Relaxed surfaces of Au2HfAl (Fm-3m)

Miller indices refer to the conventional cell with roughly a = 6.6 Å. A slab's termination, or an adsorbate's site, needn't be the most stable one. Unless it was free, the lattice is the bulk crystal's, which may come from another functional.

A (110) slab (4 Al, 8 Au and 4 Hf atoms), relaxed in r2SCAN:
16
Lattice="4.6478 0 0 0 6.573 0 0 0 21.9718" pbc="T T F"
Au 2.324 1.578 7.417
Au 2.324 4.995 7.417
Hf 0 0 7.604
Al 0 3.287 7.557
Hf 2.324 3.287 9.619
Al 2.324 0 9.814
Au 0 1.59 9.967
Au 0 4.983 9.967
Au 2.324 1.697 12.005
Au 2.324 4.876 12.005
Al 0 3.287 12.158
Hf 0 0 12.353
Al 2.324 0 14.414
Hf 2.324 3.287 14.368
Au 0 1.709 14.555
Au 0 4.865 14.555

A (110) slab with H added as an adsorbate (8 Al, 16 Au, 1 H and 8 Hf atoms), relaxed in r2SCAN with the first 16 atoms held:
33
Lattice="4.6478 6.573 0 -4.6478 6.573 0 0 0 21.9718" pbc="T T F"
Au -2.324 4.995 6.167
Au 2.324 4.995 6.167
Au -2.324 8.151 6.167
Au 2.324 8.151 6.167
Al 0 3.287 6.307
Al 0 9.86 6.307
Hf 0 0 6.354
Hf 0 6.573 6.354
Hf -2.324 3.287 8.369
Hf 2.324 3.287 8.369
Al -2.324 6.573 8.564
Al 2.324 6.573 8.564
Au 0 1.59 8.717
Au 0 4.983 8.717
Au 0 8.163 8.717
Au 0 11.556 8.717
Al 0 3.281 10.753
Au -2.419 4.885 10.796
Au 2.419 4.885 10.796
Au -2.22 8.277 10.788
Au 2.22 8.277 10.788
Al 0 9.864 10.894
Hf 0 0.088 11.087
Hf 0 6.475 11.113
Hf -1.748 3.301 13.059
Hf 1.748 3.301 13.059
Al -2.32 6.569 13.143
Al 2.32 6.569 13.143
Au 0 8.454 13.157
Au 0 11.251 13.165
Au 0 1.046 13.664
Au 0 5.496 13.682
H 0 2.813 14.314

A (110) slab with H added as an adsorbate (8 Al, 16 Au, 1 H and 8 Hf atoms), relaxed in r2SCAN with the first 16 atoms held:
33
Lattice="4.6478 6.573 0 -4.6478 6.573 0 0 0 21.9718" pbc="T T F"
Au -2.324 4.995 6.167
Au 2.324 4.995 6.167
Au -2.324 8.151 6.167
Au 2.324 8.151 6.167
Al 0 3.287 6.307
Al 0 9.86 6.307
Hf 0 0 6.354
Hf 0 6.573 6.354
Hf -2.324 3.287 8.369
Hf 2.324 3.287 8.369
Al -2.324 6.573 8.564
Al 2.324 6.573 8.564
Au 0 1.59 8.717
Au 0 4.983 8.717
Au 0 8.163 8.717
Au 0 11.556 8.717
Au 2.238 8.245 10.75
Al 0.037 3.289 10.785
Au -2.427 4.852 10.767
Au 2.425 4.878 10.835
Au -2.22 8.239 10.797
Al -0.006 9.851 10.889
Hf 0.016 0.096 11.121
Hf -0.014 6.474 11.092
Hf -1.828 3.257 13.045
Hf 1.888 3.216 13.12
Al 2.284 6.716 13.084
Al -2.3 6.545 13.198
Au 0.006 8.457 13.173
Au 0.121 11.277 13.159
Au 0.011 1.127 13.675
Au -0.022 5.407 13.66
H 0.961 4.255 14.616

A (110) slab with H added as an adsorbate (8 Al, 16 Au, 1 H and 8 Hf atoms), relaxed in r2SCAN with the first 16 atoms held:
33
Lattice="4.6478 6.573 0 -4.6478 6.573 0 0 0 21.9718" pbc="T T F"
Au -2.324 4.995 6.167
Au 2.324 4.995 6.167
Au -2.324 8.151 6.167
Au 2.324 8.151 6.167
Al 0 3.287 6.307
Al 0 9.86 6.307
Hf 0 0 6.354
Hf 0 6.573 6.354
Hf -2.324 3.287 8.369
Hf 2.324 3.287 8.369
Al -2.324 6.573 8.564
Al 2.324 6.573 8.564
Au 0 1.59 8.717
Au 0 4.983 8.717
Au 0 8.163 8.717
Au 0 11.556 8.717
Au -2.324 4.884 10.647
Au 2.326 8.138 10.733
Al 0.01 3.296 10.808
Au 2.324 4.892 10.754
Al -0.009 9.869 10.806
Au -2.324 8.278 10.891
Hf -4.591 6.526 11.199
Hf -0.056 6.526 11.2
Au -0.2 2.091 13.08
Hf -2.321 3.853 13.088
Au 0.206 8.668 13.078
Hf 2.326 3.519 13.203
Al 2.326 6.663 13.178
Al -2.324 6.887 13.309
Au 0.047 5.27 13.636
Au -0.041 11.844 13.636
H -2.316 8.383 14.272

A (110) slab with H added as an adsorbate (8 Al, 16 Au, 1 H and 8 Hf atoms), relaxed in r2SCAN with the first 16 atoms held:
33
Lattice="4.6478 6.573 0 -4.6478 6.573 0 0 0 21.9718" pbc="T T F"
Au -2.324 4.995 6.167
Au 2.324 4.995 6.167
Au -2.324 8.151 6.167
Au 2.324 8.151 6.167
Al 0 3.287 6.307
Al 0 9.86 6.307
Hf 0 0 6.354
Hf 0 6.573 6.354
Hf -2.324 3.287 8.369
Hf 2.324 3.287 8.369
Al -2.324 6.573 8.564
Al 2.324 6.573 8.564
Au 0 1.59 8.717
Au 0 4.983 8.717
Au 0 8.163 8.717
Au 0 11.556 8.717
Au -2.324 4.858 10.743
Au 2.324 8.288 10.743
Au 2.324 4.846 10.792
Au -2.324 8.3 10.792
Al 0.021 3.287 10.927
Al -0.021 9.86 10.927
Hf 0 0 11.069
Hf 0 6.573 11.069
Hf -2.324 3.287 13.112
Al -2.324 6.504 13.117
Al 2.324 6.642 13.117
Au 0.009 1.691 13.251
Au 0.009 4.882 13.251
Au -0.009 8.264 13.251
Au -0.009 11.455 13.251
Hf 2.324 3.287 13.464
H 2.324 3.287 15.289

A (110) slab with N added as an adsorbate (8 Al, 16 Au, 8 Hf and 1 N atoms), relaxed in r2SCAN with the first 16 atoms held:
33
Lattice="4.6478 6.573 0 -4.6478 6.573 0 0 0 21.9718" pbc="T T F"
Au -2.324 4.995 6.167
Au 2.324 4.995 6.167
Au -2.324 8.151 6.167
Au 2.324 8.151 6.167
Al 0 3.287 6.307
Al 0 9.86 6.307
Hf 0 0 6.354
Hf 0 6.573 6.354
Hf -2.324 3.287 8.369
Hf 2.324 3.287 8.369
Al -2.324 6.573 8.564
Al 2.324 6.573 8.564
Au 0 1.59 8.717
Au 0 4.983 8.717
Au 0 8.163 8.717
Au 0 11.556 8.717
Al 0.01 3.287 10.736
Au -2.409 4.892 10.789
Au 2.413 4.896 10.803
Au -2.235 8.25 10.803
Au 2.239 8.254 10.789
Al -0.004 9.86 10.911
Hf 0 0.087 11.095
Hf 0 6.486 11.095
Hf -1.697 3.287 13.129
Hf 1.714 3.287 13.132
Al -2.328 6.545 13.116
Al 2.32 6.601 13.116
Au 0.037 8.49 13.202
Au 0.037 11.229 13.202
Au 0.006 0.879 13.733
Au 0.006 5.694 13.733
N 0.009 3.287 14.138

A (110) slab (8 Al, 16 Au and 8 Hf atoms), relaxed in r2SCAN with the first 16 atoms held:
32
Lattice="4.6478 6.573 0 -4.6478 6.573 0 0 0 21.9718" pbc="T T F"
Au -2.324 4.995 6.167
Au 2.324 4.995 6.167
Au -2.324 8.151 6.167
Au 2.324 8.151 6.167
Al 0 3.287 6.307
Al 0 9.86 6.307
Hf 0 0 6.354
Hf 0 6.573 6.354
Hf -2.324 3.287 8.369
Hf 2.324 3.287 8.369
Al -2.324 6.573 8.564
Al 2.324 6.573 8.564
Au 0 1.59 8.717
Au 0 4.983 8.717
Au 0 8.163 8.717
Au 0 11.556 8.717
Al 0 3.287 10.754
Au -2.424 4.894 10.78
Au 2.424 4.894 10.78
Au -2.224 8.252 10.779
Au 2.224 8.252 10.779
Al 0 9.859 10.899
Hf 0 0.107 11.132
Hf 0 6.466 11.131
Hf -1.794 3.285 13.052
Hf 1.794 3.285 13.052
Al -2.324 6.573 13.168
Al 2.324 6.573 13.168
Au 0 8.44 13.154
Au 0 11.277 13.154
Au 0 1.164 13.685
Au 0 5.407 13.684

A (111) slab with Al2Au2 beyond the crystal's formula (8 Al, 14 Au and 6 Hf atoms), relaxed in r2SCAN:
28
Lattice="4.6478 0 0 0 8.0503 0 0 0 28.2823" pbc="T T F"
Au 0 7.706 7.913
Al 2.324 6.515 8.574
Au 2.324 1.302 8.665
Al 0 2.389 8.668
Au 0 4.946 8.757
Hf 2.324 3.844 10.013
Hf 0 7.886 10.502
Au 2.324 6.504 11.219
Au 0 2.548 11.389
Al 2.324 1.243 12.152
Al 0 5.304 12.258
Au 2.324 3.922 12.938
Au 0 0.061 13.419
Hf 2.324 6.59 14.053
Hf 0 2.802 14.23
Au 2.324 1.281 14.864
Au 0 5.47 15.344
Al 2.324 4.088 16.024
Al 0 0.098 16.13
Au 2.324 6.844 16.893
Au 0 2.888 17.063
Hf 2.324 1.506 17.78
Hf 0 5.548 18.269
Au 2.324 4.446 19.526
Au 0 0.04 19.617
Al 2.324 7.003 19.614
Al 0 2.877 19.708
Au 2.324 1.686 20.37

A (111) slab with AlAu2 beyond the crystal's formula (4 Al, 8 Au and 3 Hf atoms), relaxed in r2SCAN:
15
Lattice="4.6478 0 0 -2.3239 4.0251 0 0 0 28.2823" pbc="T T F"
Au 0 0 7.776
Al 0 2.683 8.561
Au 2.324 1.342 8.772
Hf 0 0 10.385
Au 0 2.683 11.258
Al 2.324 1.342 12.169
Au 0 0 13.264
Hf 0 2.683 14.141
Au 2.324 1.342 15.019
Al 0 0 16.113
Au 0 2.683 17.024
Hf 2.324 1.342 17.897
Au 0 0 19.51
Al 0 2.683 19.722
Au 2.324 1.342 20.506

A (111) slab with Al beyond the crystal's formula (4 Al, 6 Au and 3 Hf atoms), relaxed in r2SCAN:
13
Lattice="4.6478 0 0 -2.3239 4.0251 0 0 0 26.3848" pbc="T T F"
Al 0 2.683 7.761
Au 2.324 1.342 7.978
Hf 0 0 9.09
Au 0 2.683 10.433
Al 2.324 1.342 11.355
Au 0 0 12.041
Hf 0 2.683 13.192
Au 2.324 1.342 14.344
Al 0 0 15.029
Au 0 2.683 15.952
Hf 2.324 1.342 17.295
Au 0 0 18.406
Al 0 2.683 18.624

A (111) slab with Au2 beyond the crystal's formula (6 Al, 14 Au and 6 Hf atoms), relaxed in r2SCAN:
26
Lattice="4.6478 0 0 0 8.0503 0 0 0 26.3848" pbc="T T F"
Al 2.324 6.522 7.707
Au 0 2.533 7.85
Au 0 5.352 7.957
Au 2.324 1.057 8.429
Hf 2.324 3.887 9.054
Hf 0 7.879 9.063
Au 2.324 6.42 10.431
Au 0 3.018 10.559
Al 2.324 1.375 11.147
Al 0 5.438 11.318
Au 0 0.079 11.856
Au 2.324 3.934 12.385
Hf 0 2.52 13.235
Hf 2.324 6.872 13.15
Au 0 5.458 14
Au 2.324 1.263 14.529
Al 2.324 3.954 15.066
Al 0 8.017 15.238
Au 2.324 6.374 15.825
Au 0 2.972 15.953
Hf 2.324 1.513 17.322
Hf 0 5.505 17.331
Au 0 0.285 17.955
Au 2.324 4.04 18.428
Au 2.324 6.859 18.534
Al 0 2.87 18.678

A (111) slab with Al3Au6 beyond the crystal's formula (4 Al, 8 Au and 1 Hf atoms), relaxed in r2SCAN:
13
Lattice="4.6478 0 0 -2.3239 4.0251 0 0 0 28.2823" pbc="T T F"
Au -0.197 0.656 8.909
Al -0.198 3.474 9.183
Au 2.128 2.023 9.653
Au -0.196 2.172 11.429
Al 2.132 0.972 12.264
Au 2.132 3.675 12.948
Hf -0.191 2.353 14.141
Au 2.116 1.001 15.335
Al 2.099 3.674 16.018
Au -0.344 2.258 16.854
Au 0.688 0.171 18.63
Al 0.784 2.907 19.099
Au 2.99 1.5 19.373
